Relaxed point defects in MgCd4Te5 (R3m)

Each is one defect in a periodic cell, named by the atoms that it adds and removes. Nearby atoms may have rearranged, and its site needn't be the most stable one. Unless it was free, the lattice is the bulk crystal's, which may come from another functional.

Mg in place of one Te atom (Cd28Mg8Te34, charge -3, atomic moments summing to 0.4 μB), relaxed in r2SCAN+rVV10:
70
Lattice="-9.2011 -7.9684 0 2.3003 -11.9526 0 0 -2.6561 18.7605" pbc="T T T"
Mg -4.607 -15.941 0.049
Mg -2.314 -11.954 0.034
Mg 2.297 -11.944 0.04
Mg -4.611 -7.976 0.018
Mg -2.291 -3.995 0.047
Mg -6.908 -11.971 0.063
Mg 0.017 -7.968 0.053
Te -6.898 -19.881 2.821
Te -4.634 -15.917 2.83
Te -6.897 -12.001 2.835
Te -2.329 -11.951 2.812
Te -4.61 -7.971 2.797
Te 0.039 -7.948 2.83
Te -2.27 -4.017 2.827
Cd -0.001 -13.291 3.745
Cd -6.914 -9.337 3.773
Cd -2.27 -9.279 3.781
Cd -4.623 -5.3 3.793
Cd -6.896 -17.256 3.993
Cd -4.584 -13.287 3.98
Cd 0.016 -5.325 3.989
Te 0 -13.283 6.548
Te -6.898 -9.345 6.572
Te -2.261 -9.251 6.578
Te -4.641 -5.282 6.595
Te -6.89 -16.995 6.77
Te -4.818 -13.391 6.752
Te 0.209 -5.449 6.766
Cd -4.704 -18.619 7.466
Cd -2.367 -14.515 7.537
Cd -4.518 -10.698 7.48
Cd 0.112 -10.608 7.486
Cd -2.272 -6.533 7.519
Cd -0.037 -2.759 7.524
Cd -6.908 -14.558 9.126
Te -4.568 -18.733 10.297
Te -0.155 -10.703 10.309
Te -4.482 -10.499 10.312
Te -2.298 -6.612 10.348
Te 0.03 -2.525 10.346
Te -2.275 -14.765 10.354
Cd -6.807 -12.13 10.468
Cd -4.919 -15.928 10.593
Cd 0.281 -7.905 10.662
Cd -6.978 -19.803 11.232
Cd -2.39 -12.13 11.244
Cd -2.184 -3.969 11.24
Cd -4.536 -7.908 11.343
Mg -6.903 -14.506 11.998
Te -4.617 -15.922 13.906
Te -6.914 -12.007 13.891
Te -0.003 -7.957 13.941
Te -6.907 -19.881 14.105
Te -2.338 -11.951 14.119
Te -2.282 -3.986 14.121
Te -4.619 -7.961 14.179
Cd -6.898 -17.182 15.02
Cd -2.352 -17.204 15.049
Cd -4.659 -13.322 15.031
Cd -0.004 -13.269 15.027
Cd -6.933 -9.381 15.004
Cd 0.045 -5.351 15.048
Cd -2.246 -9.266 15.058
Te -6.898 -17.263 17.881
Te -2.301 -17.269 17.926
Te -4.624 -13.292 17.891
Te -0.01 -13.277 17.901
Te -6.91 -9.299 17.883
Te -2.296 -9.309 17.928
Te 0.005 -5.31 17.911

Cd in place of one Te atom (Cd29Mg7Te34, charge +2), relaxed in r2SCAN+rVV10:
70
Lattice="-9.2011 -7.9684 0 2.3003 -11.9526 0 0 -2.6561 18.7605" pbc="T T T"
Mg -4.611 -15.939 0.043
Mg -6.902 -11.953 0.024
Mg 2.29 -11.95 0.009
Mg -2.298 -11.95 0.01
Mg -4.59 -7.968 0.017
Mg -0.001 -7.964 0.026
Mg -2.31 -3.972 0.015
Te -6.904 -19.943 2.782
Te -4.61 -15.927 2.823
Te -6.902 -11.966 2.806
Te -2.279 -11.941 2.784
Te -4.597 -7.965 2.79
Te 0.008 -7.956 2.807
Te -2.323 -3.97 2.789
Cd -6.902 -17.304 3.701
Cd -4.566 -13.261 3.714
Cd 0.003 -13.282 3.746
Cd -6.89 -9.305 3.698
Cd -2.294 -9.291 3.709
Cd -4.605 -5.318 3.718
Cd -0.031 -5.294 3.714
Te -6.907 -9.265 6.531
Te -2.324 -9.315 6.544
Te -6.91 -17.337 6.555
Te -4.532 -13.251 6.566
Te 0.001 -13.28 6.576
Te -4.564 -5.325 6.552
Te -0.054 -5.27 6.57
Cd -6.893 -14.616 6.851
Cd -4.547 -18.578 7.469
Cd -2.262 -14.658 7.49
Cd -4.643 -10.591 7.477
Cd -0.053 -10.633 7.484
Cd -2.297 -6.7 7.493
Cd 0.028 -2.61 7.486
Te -4.657 -18.617 10.305
Te -2.272 -14.544 10.322
Te -4.591 -10.655 10.313
Te 0.061 -10.625 10.319
Te -2.335 -6.633 10.326
Te -0.012 -2.691 10.321
Cd -2.259 -11.9 11.326
Cd -4.646 -7.99 11.279
Cd -2.311 -3.989 11.33
Cd -6.902 -19.975 11.352
Cd -4.268 -16.114 11.414
Cd -6.898 -11.67 11.443
Cd -0.287 -8.12 11.437
Cd -6.878 -14.63 11.872
Te -6.909 -19.946 14.142
Te -0.029 -15.918 14.13
Te -2.277 -11.929 14.125
Te -4.612 -7.963 14.096
Te -4.612 -15.925 14.184
Te -6.905 -11.946 14.219
Te 0.004 -7.952 14.206
Cd -6.899 -17.33 15.14
Cd -2.263 -17.302 15.141
Cd -0.008 -13.283 15.135
Cd -4.54 -13.244 15.137
Cd -2.357 -9.307 15.138
Cd -0.06 -5.272 15.149
Cd -6.889 -9.235 15.16
Te -6.904 -17.262 17.935
Te -2.319 -17.265 17.934
Te -4.603 -13.28 17.934
Te -0.006 -13.272 17.932
Te -2.3 -9.282 17.932
Te -0.005 -5.311 17.94
Te -6.9 -9.295 17.952

Cd in place of one Te atom (Cd29Mg7Te34, charge -2), relaxed in r2SCAN+rVV10:
70
Lattice="-9.2011 -7.9684 0 2.3003 -11.9526 0 0 -2.6561 18.7605" pbc="T T T"
Mg 0.026 -8.012 0.031
Mg -4.524 -15.907 0.056
Te -2.273 -3.984 2.726
Te -6.91 -19.931 2.762
Te -2.316 -11.961 2.771
Te -6.887 -11.948 2.767
Te -4.567 -7.975 2.772
Te -0.004 -8.024 2.81
Te -4.561 -15.932 2.851
Cd -0.011 -13.292 3.733
Cd -6.885 -9.291 3.714
Cd 0.017 -5.351 3.676
Cd -4.541 -5.322 3.747
Cd -6.873 -17.288 3.759
Cd -4.599 -13.275 3.789
Cd -2.311 -9.322 3.779
Te -6.917 -9.291 6.527
Te 0.003 -5.43 6.487
Te -6.89 -17.288 6.579
Te -4.616 -13.297 6.61
Te -0.037 -13.304 6.552
Te -2.368 -9.291 6.581
Te -4.557 -5.312 6.568
Cd -0.006 -2.761 7.354
Cd -4.552 -18.594 7.547
Cd -0.042 -10.622 7.468
Cd -6.902 -14.648 7.6
Cd -2.315 -14.634 7.612
Cd -4.654 -10.637 7.571
Cd -2.287 -6.651 7.621
Te -0.043 -2.858 10.126
Te -4.722 -18.679 10.323
Te -0.121 -10.597 10.26
Te -2.379 -14.67 10.428
Te -6.905 -14.614 10.412
Te -4.674 -10.621 10.372
Te -2.32 -6.649 10.429
Cd -7.15 -20.148 11.159
Cd -2.354 -11.969 11.322
Cd -4.684 -7.957 11.343
Cd -4.668 -16.074 11.432
Cd -6.97 -11.939 11.421
Cd 0.001 -7.998 11.413
Cd -2.304 -3.969 11.413
Cd -6.574 -20.331 13.7
Te -2.551 -11.953 14.127
Te -4.365 -7.732 14.138
Te -4.866 -16.257 14.246
Te 0.115 -15.46 14.189
Te -6.882 -11.688 14.219
Te 0.233 -7.968 14.217
Cd -2.194 -16.95 14.93
Cd -4.846 -13.507 14.928
Cd -0.01 -5.21 14.899
Cd 0.119 -12.358 14.993
Cd -2.166 -9.248 14.952
Cd -6.793 -8.722 15.291
Cd -7.172 -18.169 15.377
Te -2.265 -17.242 17.833
Te -4.581 -13.295 17.825
Te 0.02 -5.273 17.819
Te -0.002 -13.273 17.851
Te -2.23 -9.294 17.851
Te -6.866 -17.257 18.079
Te -6.806 -9.29 18.095
Mg -6.902 -22.544 18.71
Mg -6.893 -14.551 18.721
Mg -2.279 -14.603 18.723
Mg -4.493 -10.659 18.733
Mg -2.263 -6.623 18.679

Cd in place of one Te atom (Cd29Mg7Te34, charge -4), relaxed in r2SCAN+rVV10:
70
Lattice="-9.2011 -7.9684 0 2.3003 -11.9526 0 0 -2.6561 18.7605" pbc="T T T"
Mg -6.911 -11.962 0.044
Mg 2.287 -11.963 0.016
Mg -2.313 -11.933 0.018
Mg -4.625 -7.986 0.039
Mg 0.022 -7.965 0.04
Mg -2.28 -3.997 0.039
Mg -4.615 -15.903 0.07
Te -6.906 -19.926 2.794
Te -4.639 -15.91 2.84
Te -6.897 -12 2.814
Te -2.308 -11.925 2.795
Te -4.613 -7.979 2.818
Te 0.043 -7.95 2.812
Te -2.297 -4.011 2.813
Cd -0.012 -13.296 3.758
Cd -6.918 -9.35 3.784
Cd -2.26 -9.266 3.796
Cd -4.634 -5.302 3.8
Cd -6.9 -17.304 3.943
Cd -4.561 -13.264 3.949
Cd -0.006 -5.311 3.948
Te -0.005 -13.296 6.555
Te -6.898 -9.352 6.579
Te -2.255 -9.247 6.59
Te -4.645 -5.29 6.601
Te -6.893 -17.038 6.698
Te -4.795 -13.375 6.706
Te 0.181 -5.431 6.706
Cd -4.711 -18.625 7.487
Cd -4.514 -10.698 7.504
Cd 0.114 -10.617 7.503
Cd -2.266 -6.527 7.546
Cd -0.036 -2.764 7.544
Cd -2.376 -14.524 7.557
Cd -6.904 -14.591 8.965
Te -4.562 -18.756 10.309
Te -0.146 -10.73 10.319
Te -4.483 -10.503 10.327
Te -2.299 -14.783 10.367
Te -2.286 -6.617 10.368
Te 0.052 -2.559 10.358
Cd -4.97 -15.939 10.54
Cd -6.784 -12.207 10.467
Cd 0.32 -7.911 10.562
Cd -2.193 -3.964 11.248
Cd -6.968 -19.84 11.253
Cd -2.393 -12.142 11.255
Cd -4.525 -7.914 11.382
Cd -6.902 -14.528 11.953
Te -4.539 -15.946 13.965
Te -6.905 -11.865 13.974
Te -0.065 -7.976 13.977
Te -6.911 -19.839 14.127
Te -2.356 -11.948 14.128
Te -2.259 -3.978 14.13
Te -4.62 -7.948 14.219
Cd -6.898 -17.117 14.976
Cd -4.705 -13.324 14.985
Cd -0.008 -13.254 14.996
Cd 0.098 -5.346 14.982
Cd -2.321 -17.195 15.102
Cd -6.944 -9.327 15.101
Cd -2.257 -9.265 15.098
Te -6.902 -17.253 17.869
Te -4.626 -13.285 17.883
Te -0.005 -13.272 17.885
Te 0.003 -5.318 17.882
Te -2.289 -17.262 17.982
Te -6.917 -9.265 17.975
Te -2.313 -9.321 17.976

Cd in place of one Te atom (Cd29Mg7Te34, charge -3, atomic moments summing to 0.5 μB), relaxed in r2SCAN+rVV10:
70
Lattice="-9.2011 -7.9684 0 2.3003 -11.9526 0 0 -2.6561 18.7605" pbc="T T T"
Mg -4.591 -15.929 0.044
Mg -6.887 -11.963 0.041
Mg -2.282 -11.942 0.017
Mg -9.189 -7.978 0.01
Mg -4.599 -7.988 0.049
Mg 0.028 -7.981 0.051
Mg -2.258 -4.007 0.06
Te -6.894 -19.911 2.789
Te -4.633 -15.913 2.816
Te -6.921 -11.976 2.817
Te -2.318 -11.926 2.801
Te -4.617 -7.968 2.831
Te 0 -7.955 2.829
Te -2.303 -3.989 2.834
Cd -0.005 -13.264 3.754
Cd -6.916 -9.327 3.809
Cd -2.292 -9.282 3.834
Cd -4.636 -5.294 3.8
Cd -6.91 -17.278 3.877
Cd -4.598 -13.263 3.876
Cd -0.018 -5.308 3.92
Te -6.911 -17.111 6.648
Te -4.769 -13.339 6.646
Te 0.001 -13.239 6.557
Te -6.929 -9.342 6.609
Te -2.317 -9.26 6.636
Te -4.68 -5.265 6.601
Te 0.123 -5.42 6.684
Cd -4.706 -18.629 7.54
Cd -2.352 -14.498 7.505
Cd -2.32 -6.527 7.527
Cd -0.07 -2.757 7.544
Cd -4.579 -10.689 7.572
Cd 0.058 -10.587 7.571
Cd -6.762 -14.716 8.604
Te -2.221 -14.546 10.332
Te -4.546 -18.612 10.365
Cd -4.837 -15.728 10.4
Te -4.764 -10.785 10.391
Te -0.037 -10.378 10.383
Cd 0.304 -7.37 10.406
Te -2.461 -6.644 10.357
Te -0.028 -2.562 10.367
Cd -7.174 -12.562 10.58
Cd -6.964 -19.78 11.222
Cd -2.291 -11.87 11.223
Cd -4.655 -8.147 11.326
Cd -2.285 -3.991 11.269
Cd -6.769 -14.836 12.206
Te -6.878 -11.942 13.978
Te -0.01 -7.999 14.015
Te -6.864 -19.881 14.104
Te -4.479 -15.984 14.075
Te -2.305 -11.963 14.106
Te -2.228 -4.009 14.135
Te -4.584 -8.003 14.177
Cd -6.859 -17.185 15.036
Cd -4.64 -13.334 15.023
Cd 0.035 -13.273 14.995
Cd 0.121 -5.381 15.034
Cd -2.236 -17.279 15.124
Cd -6.902 -9.373 15.071
Cd -2.234 -9.309 15.1
Te -6.889 -17.269 17.908
Te -4.594 -13.286 17.903
Te 0.017 -13.278 17.878
Te -6.889 -9.29 17.937
Te 0.019 -5.322 17.908
Te -2.261 -17.277 17.986
Te -2.29 -9.321 17.964

One interstitial Mg atom (Cd64Mg17Te80, charge +2), relaxed in r2SCAN+rVV10:
161
Lattice="-18.4022 0 0 -9.2011 -15.9367 0 -9.2011 5.3122 18.7605" pbc="T T T"
Mg -16.102 -11.95 0.018
Mg -11.5 -11.95 0.018
Mg -23.002 -7.974 0.015
Mg -18.399 -7.971 0.019
Mg -13.8 -7.969 0.025
Mg -9.202 -7.971 0.017
Mg -20.699 -3.986 0.032
Mg -16.098 -3.984 0.018
Mg -11.504 -3.984 0.018
Mg -6.901 -3.985 0.032
Mg -18.397 0.003 0.014
Mg -9.205 0.003 0.015
Mg -4.6 0.002 0.032
Te -25.327 -11.937 2.801
Te -20.677 -11.94 2.803
Te -16.09 -11.947 2.801
Te -11.508 -11.948 2.801
Te -23.001 -7.959 2.798
Te -18.392 -7.966 2.803
Te -13.799 -7.97 2.808
Te -9.208 -7.964 2.799
Te -20.699 -3.985 2.812
Te -16.099 -3.994 2.802
Te -11.5 -3.995 2.801
Te -6.898 -3.984 2.812
Te -18.408 -0.005 2.798
Te -13.798 -0.027 2.803
Te -9.19 -0.005 2.798
Te -4.597 -0.001 2.811
Cd -23.004 -13.281 3.555
Cd -27.626 -13.293 3.733
Cd -18.377 -13.293 3.73
Cd -25.305 -9.271 3.732
Cd -20.701 -9.273 3.733
Cd -16.122 -1.343 3.733
Cd -11.478 -1.345 3.731
Cd -13.8 -13.287 3.761
Cd -16.098 -9.297 3.76
Cd -11.503 -9.297 3.759
Cd -23.001 -5.307 3.761
Cd -18.404 -5.313 3.761
Cd -13.801 -5.318 3.759
Cd -9.196 -5.312 3.758
Cd -20.707 -1.333 3.762
Cd -6.893 -1.333 3.76
Te -27.641 -13.258 6.563
Te -23.004 -13.28 6.59
Te -18.36 -13.259 6.559
Te -13.8 -13.277 6.584
Te -25.344 -9.272 6.562
Te -20.665 -9.276 6.562
Te -16.092 -9.291 6.581
Te -11.512 -9.291 6.58
Te -23.002 -5.306 6.581
Te -18.396 -5.315 6.584
Te -13.801 -5.324 6.58
Te -9.206 -5.314 6.581
Te -16.098 -1.373 6.562
Te -11.498 -1.373 6.56
Te -20.706 -1.331 6.582
Te -6.893 -1.332 6.581
Cd -23.007 -10.493 7.431
Cd -16.218 1.26 7.436
Cd -11.386 1.263 7.425
Cd -27.629 -10.611 7.522
Cd -18.38 -10.613 7.52
Cd -13.803 -10.627 7.531
Cd -25.302 -6.614 7.518
Cd -20.705 -6.617 7.517
Cd -16.102 -6.642 7.53
Cd -11.502 -6.642 7.529
Cd -23.001 -2.658 7.534
Cd -18.424 -2.667 7.518
Cd -13.799 -2.684 7.52
Cd -9.176 -2.667 7.517
Cd -20.722 1.312 7.521
Cd -6.879 1.31 7.521
Mg -13.8 2.655 9.401
Te -27.636 -10.606 10.341
Te -23.003 -10.634 10.349
Te -18.369 -10.608 10.34
Te -25.323 -6.647 10.342
Te -20.679 -6.646 10.341
Te -16.095 -6.647 10.35
Te -11.505 -6.647 10.35
Te -18.382 -2.677 10.342
Te -13.796 -2.699 10.34
Te -9.213 -2.676 10.342
Te -20.703 1.345 10.344
Te -11.504 1.33 10.344
Te -6.893 1.345 10.345
Te -13.801 -10.623 10.351
Te -23 -2.656 10.355
Te -16.089 1.328 10.352
Cd -29.925 -11.947 11.328
Cd -16.082 -11.947 11.327
Cd -27.622 -7.958 11.328
Cd -18.382 -7.959 11.327
Cd -13.801 -7.973 11.311
Cd -25.294 -3.984 11.317
Cd -20.707 -3.983 11.316
Cd -16.1 -4.013 11.328
Cd -11.497 -4.014 11.328
Cd -23 -0.008 11.317
Cd -25.414 -11.896 11.405
Cd -20.594 -11.894 11.403
Cd -23.001 -7.797 11.382
Cd -18.55 -0.095 11.389
Cd -13.793 -0.132 11.404
Cd -9.051 -0.093 11.385
Te -32.205 -7.97 14.126
Te -27.61 -7.967 14.136
Te -18.397 -7.966 14.135
Te -29.905 -3.992 14.136
Te -25.305 -3.986 14.13
Te -20.702 -3.984 14.129
Te -16.101 -3.992 14.136
Te -23.002 0.001 14.13
Te -25.299 3.988 14.135
Te -20.709 3.987 14.137
Te -23.001 -7.986 14.163
Te -27.615 0.006 14.164
Te -18.385 0.007 14.167
Te -13.8 -0.002 14.18
Te -16.103 3.984 14.181
Te -11.501 3.983 14.179
Cd -29.912 -9.294 15.088
Cd -25.327 -9.282 15.118
Cd -20.679 -9.283 15.118
Cd -16.097 -9.294 15.087
Cd -27.603 -5.313 15.094
Cd -23.003 -5.302 15.102
Cd -18.406 -5.312 15.093
Cd -13.803 -5.323 15.087
Cd -16.101 -1.36 15.119
Cd -11.498 -1.359 15.119
Cd -25.291 -1.337 15.105
Cd -20.713 -1.335 15.104
Cd -23.005 2.653 15.093
Cd -18.43 2.668 15.12
Cd -13.803 2.654 15.13
Cd -9.177 2.666 15.117
Te -34.502 -9.296 17.914
Te -29.904 -9.296 17.915
Te -25.302 -9.297 17.933
Te -20.702 -9.297 17.932
Te -32.203 -5.314 17.914
Te -27.602 -5.312 17.917
Te -23.002 -5.313 17.921
Te -18.403 -5.312 17.917
Te -29.903 -1.328 17.933
Te -25.303 -1.328 17.923
Te -20.702 -1.327 17.922
Te -16.101 -1.327 17.933
Te -27.603 2.656 17.932
Te -23.002 2.655 17.917
Te -18.401 2.657 17.933
Te -13.8 2.656 17.94
Mg -29.901 -6.64 18.757
Mg -16.102 -6.64 18.756
Mg -23.002 5.311 18.757

One interstitial Cd atom (Cd65Mg16Te80, charge +2), relaxed in r2SCAN+rVV10:
161
Lattice="-18.4022 0 0 -9.2011 -15.9367 0 -9.2011 5.3122 18.7605" pbc="T T T"
Mg -16.1 -11.953 0.008
Mg -18.4 -7.969 0.008
Mg -13.8 -7.966 0.007
Mg -6.897 -3.984 0.013
Cd -25.294 -14.61 1.962
Te -25.305 -11.891 2.823
Te -20.664 -11.934 2.775
Te -16.098 -11.95 2.792
Te -11.539 -11.927 2.776
Te -22.973 -7.969 2.784
Te -18.393 -7.975 2.792
Te -13.804 -7.968 2.792
Te -9.228 -7.965 2.784
Te -20.683 -4.013 2.785
Te -16.098 -4.027 2.774
Te -11.508 -4.007 2.786
Te -6.894 -3.985 2.798
Te -18.451 -0.024 2.822
Te -13.745 -0.033 2.827
Te -9.178 0.022 2.786
Te -4.604 0.019 2.787
Cd -18.379 -13.269 3.783
Cd -13.821 -13.273 3.783
Cd -20.679 -9.288 3.782
Cd -16.098 -9.3 3.763
Cd -11.524 -9.283 3.784
Cd -23.007 -5.312 3.774
Cd -18.396 -5.343 3.783
Cd -13.799 -5.336 3.783
Cd -9.188 -5.307 3.776
Cd -6.892 -1.339 3.774
Cd -27.725 -13.211 3.852
Cd -22.885 -13.215 3.853
Cd -25.304 -9.049 3.872
Cd -20.911 -1.463 3.88
Cd -16.103 -1.465 3.852
Cd -11.275 -1.454 3.879
Te -27.601 -13.279 6.629
Te -23.003 -13.282 6.63
Te -18.393 -13.276 6.588
Te -13.804 -13.277 6.589
Te -25.301 -9.306 6.638
Te -20.695 -9.294 6.588
Te -16.1 -9.296 6.575
Te -11.506 -9.293 6.589
Te -23 -5.313 6.583
Te -18.397 -5.321 6.588
Te -13.799 -5.318 6.589
Te -9.197 -5.311 6.585
Te -20.688 -1.326 6.643
Te -16.099 -1.326 6.629
Te -11.506 -1.322 6.642
Te -6.897 -1.33 6.583
Cd -18.393 -10.621 7.529
Cd -13.809 -10.622 7.529
Cd -16.099 -6.651 7.53
Cd -20.703 -6.641 7.536
Cd -11.497 -6.639 7.537
Cd -6.899 1.323 7.536
Cd -27.63 -10.612 7.567
Cd -22.975 -10.614 7.565
Cd -25.301 -6.622 7.563
Cd -23.018 -2.669 7.563
Cd -18.393 -2.69 7.568
Cd -13.804 -2.687 7.567
Cd -9.181 -2.666 7.564
Cd -20.725 1.344 7.567
Cd -16.103 1.327 7.576
Cd -11.475 1.347 7.568
Te -13.798 -10.626 10.349
Te -27.601 -10.625 10.375
Te -23.001 -10.625 10.373
Te -18.4 -10.625 10.35
Te -25.301 -6.638 10.373
Te -20.706 -6.636 10.353
Te -16.099 -6.64 10.351
Te -11.493 -6.637 10.353
Te -23.003 -2.658 10.373
Te -18.398 -2.656 10.376
Te -13.801 -2.654 10.375
Te -9.198 -2.657 10.373
Te -20.699 1.328 10.375
Te -16.101 1.328 10.379
Te -11.501 1.33 10.375
Te -6.898 1.319 10.351
Cd -29.906 -11.951 11.307
Cd -25.302 -11.952 11.321
Cd -16.1 -11.961 11.267
Cd -20.696 -11.949 11.307
Cd -27.604 -7.968 11.311
Cd -22.999 -7.968 11.31
Cd -18.406 -7.966 11.27
Cd -13.795 -7.968 11.268
Cd -25.303 -3.986 11.325
Cd -20.701 -3.988 11.31
Cd -16.1 -3.992 11.307
Cd -11.501 -3.988 11.309
Cd -23.004 -0.001 11.309
Cd -18.403 -0.002 11.321
Cd -13.8 -0.001 11.321
Cd -9.198 0.001 11.31
Te -27.594 -7.963 14.131
Te -23.007 -7.962 14.131
Te -32.163 -7.946 14.113
Te -18.436 -7.946 14.116
Te -29.896 -3.98 14.13
Te -25.303 -3.983 14.142
Te -20.708 -3.979 14.131
Te -16.1 -3.973 14.127
Te -27.603 -0.007 14.13
Te -23.002 -0.008 14.13
Te -18.401 0.002 14.138
Te -13.801 0.002 14.138
Te -25.3 3.938 14.113
Te -20.693 3.981 14.127
Te -16.101 3.986 14.137
Te -11.508 3.981 14.127
Cd -16.098 -9.3 14.765
Cd -29.877 -9.31 15.065
Cd -25.301 -9.3 15.086
Cd -20.726 -9.309 15.063
Cd -27.603 -5.312 15.086
Cd -23.005 -5.311 15.086
Cd -18.402 -5.285 15.063
Cd -13.801 -5.285 15.065
Cd -25.304 -1.329 15.085
Cd -20.698 -1.326 15.085
Cd -16.102 -1.321 15.085
Cd -11.505 -1.327 15.084
Cd -22.977 2.64 15.065
Cd -9.225 2.641 15.065
Cd -18.395 2.653 15.086
Cd -13.808 2.654 15.086
Te -34.499 -9.295 17.857
Te -29.88 -9.284 17.901
Te -25.299 -9.296 17.918
Te -20.719 -9.282 17.9
Te -32.181 -5.301 17.901
Te -27.596 -5.309 17.915
Te -23.008 -5.307 17.916
Te -18.42 -5.3 17.899
Te -29.899 -1.328 17.916
Te -25.302 -1.334 17.914
Te -20.703 -1.327 17.917
Te -16.099 -1.324 17.914
Te -27.6 2.636 17.902
Te -23.001 2.634 17.901
Te -18.394 2.654 17.916
Te -13.802 2.654 17.916
Mg -16.101 -6.537 18.711
Mg -22.909 5.262 18.713
Mg -9.285 5.267 18.71
Mg -29.886 -6.631 18.751
Mg -20.717 -6.629 18.751
Mg -18.398 -2.639 18.754
Mg -13.802 -2.64 18.755
Mg -25.301 1.311 18.75
Mg -20.684 1.324 18.756
Mg -11.512 1.324 18.755
Mg -18.386 5.302 18.757
Mg -13.808 5.302 18.758

One Cd vacancy (Cd63Mg16Te80, charge -2), relaxed in r2SCAN+rVV10:
159
Lattice="-18.4022 0 0 -9.2011 -15.9367 0 -9.2011 5.3122 18.7605" pbc="T T T"
Mg -11.495 -11.946 0.009
Mg -6.905 -11.947 0.009
Mg -16.093 -3.982 0.011
Mg -2.306 -3.982 0.01
Mg -18.4 0 0.026
Mg -13.799 -0.007 0.01
Mg -4.602 -0.005 0.01
Te -25.308 -11.958 2.796
Te -20.707 -11.957 2.779
Te -16.09 -11.959 2.778
Te -11.49 -11.958 2.795
Te -23.003 -7.967 2.772
Te -18.399 -7.958 2.781
Te -13.794 -7.969 2.771
Te -9.198 -7.97 2.775
Te -20.699 -3.976 2.796
Te -16.099 -3.976 2.797
Te -11.499 -3.985 2.775
Te -6.898 -3.986 2.774
Te -18.399 -0.001 2.807
Te -13.807 -0.006 2.796
Te -9.197 -0.005 2.771
Te -4.589 -0.007 2.795
Cd -18.4 -13.284 3.739
Cd -20.701 -9.297 3.741
Cd -16.099 -9.299 3.74
Cd -9.2 -5.315 3.744
Cd -27.601 -13.29 3.818
Cd -23.008 -13.287 3.775
Cd -13.791 -13.288 3.776
Cd -25.302 -9.299 3.755
Cd -11.498 -9.3 3.757
Cd -23.001 -5.313 3.755
Cd -18.4 -5.304 3.779
Cd -13.8 -5.314 3.755
Cd -20.694 -1.327 3.818
Cd -16.106 -1.327 3.82
Cd -11.5 -1.331 3.755
Cd -6.898 -1.332 3.755
Te -27.6 -13.319 6.619
Te -23.024 -13.293 6.591
Te -18.401 -13.283 6.561
Te -13.772 -13.3 6.591
Te -25.307 -9.303 6.574
Te -20.702 -9.295 6.563
Te -16.097 -9.297 6.562
Te -11.493 -9.306 6.576
Te -22.999 -5.305 6.574
Te -18.401 -5.285 6.595
Te -13.803 -5.306 6.574
Te -9.202 -5.313 6.567
Te -20.671 -1.314 6.618
Te -16.13 -1.313 6.62
Te -11.51 -1.331 6.574
Te -6.893 -1.332 6.574
Cd -23 -10.635 7.528
Cd -18.401 -10.626 7.518
Cd -13.802 -10.64 7.529
Cd -25.298 -6.645 7.524
Cd -20.693 -6.638 7.53
Cd -16.111 -6.64 7.529
Cd -11.508 -6.647 7.524
Cd -9.203 -2.651 7.525
Cd -11.508 1.333 7.527
Cd -6.892 1.333 7.525
Cd -27.601 -10.666 7.552
Cd -22.971 -2.639 7.551
Cd -13.834 -2.641 7.554
Cd -18.402 -2.667 7.726
Cd -20.706 1.326 7.722
Cd -16.091 1.329 7.718
Te -23.015 -10.636 10.349
Te -18.398 -10.625 10.342
Te -13.773 -10.644 10.35
Te -25.305 -6.643 10.348
Te -11.496 -6.643 10.348
Te -9.201 -2.662 10.349
Te -11.518 1.319 10.348
Te -6.884 1.318 10.346
Te -27.599 -10.669 10.366
Te -20.698 -6.618 10.351
Te -16.1 -6.623 10.351
Te -22.972 -2.643 10.364
Te -13.833 -2.641 10.367
Te -18.402 -2.34 10.472
Te -20.434 1.153 10.469
Te -16.36 1.172 10.466
Cd -29.907 -12.133 11.222
Cd -25.284 -12.12 11.224
Cd -20.552 -3.911 11.225
Cd -16.252 -3.918 11.222
Cd -22.875 0.085 11.221
Cd -13.933 0.086 11.224
Cd -20.707 -11.959 11.287
Cd -16.089 -11.959 11.284
Cd -27.603 -8.017 11.276
Cd -22.993 -7.974 11.288
Cd -18.402 -7.961 11.287
Cd -13.807 -7.981 11.286
Cd -25.269 -3.97 11.277
Cd -11.536 -3.97 11.278
Cd -9.203 0.005 11.287
Te -18.398 0.001 13.779
Te -32.198 -7.967 14.119
Te -27.602 -7.978 14.113
Te -23.004 -7.965 14.12
Te -18.401 -7.956 14.12
Te -29.904 -3.984 14.114
Te -25.297 -3.981 14.113
Te -20.693 -3.95 14.088
Te -16.103 -3.948 14.085
Te -27.603 -0.004 14.119
Te -22.971 -0.012 14.085
Te -13.828 -0.012 14.087
Te -25.293 3.979 14.118
Te -20.675 3.96 14.085
Te -16.121 3.961 14.086
Te -11.508 3.98 14.12
Cd -29.904 -9.343 15.043
Cd -25.302 -9.341 15.044
Cd -27.601 -5.317 15.048
Cd -22.965 -5.289 15.044
Cd -18.398 -5.27 15.042
Cd -13.837 -5.292 15.044
Cd -25.266 -1.308 15.045
Cd -11.536 -1.313 15.046
Cd -20.552 -1.241 15
Cd -16.248 -1.241 15.002
Cd -18.4 2.484 15.003
Cd -22.968 2.634 15.042
Cd -13.834 2.633 15.044
Cd -20.7 -9.297 15.068
Cd -16.102 -9.298 15.066
Cd -9.2 2.655 15.067
Te -34.503 -9.296 17.907
Te -29.906 -9.299 17.891
Te -25.301 -9.299 17.892
Te -20.701 -9.296 17.909
Te -32.208 -5.311 17.892
Te -27.603 -5.312 17.894
Te -22.998 -5.311 17.893
Te -18.401 -5.307 17.893
Te -29.906 -1.324 17.893
Te -25.301 -1.324 17.893
Te -20.697 -1.324 17.859
Te -16.107 -1.324 17.86
Te -27.602 2.656 17.908
Te -22.999 2.655 17.893
Te -18.402 2.651 17.861
Te -13.804 2.656 17.894
Mg -29.908 -6.642 18.749
Mg -25.297 -6.642 18.749
Mg -22.987 -2.646 18.739
Mg -18.402 -2.64 18.742
Mg -13.817 -2.647 18.739
Mg -20.689 1.321 18.742
Mg -16.113 1.322 18.742
Mg -18.402 5.296 18.738
Mg -27.603 -2.65 18.751
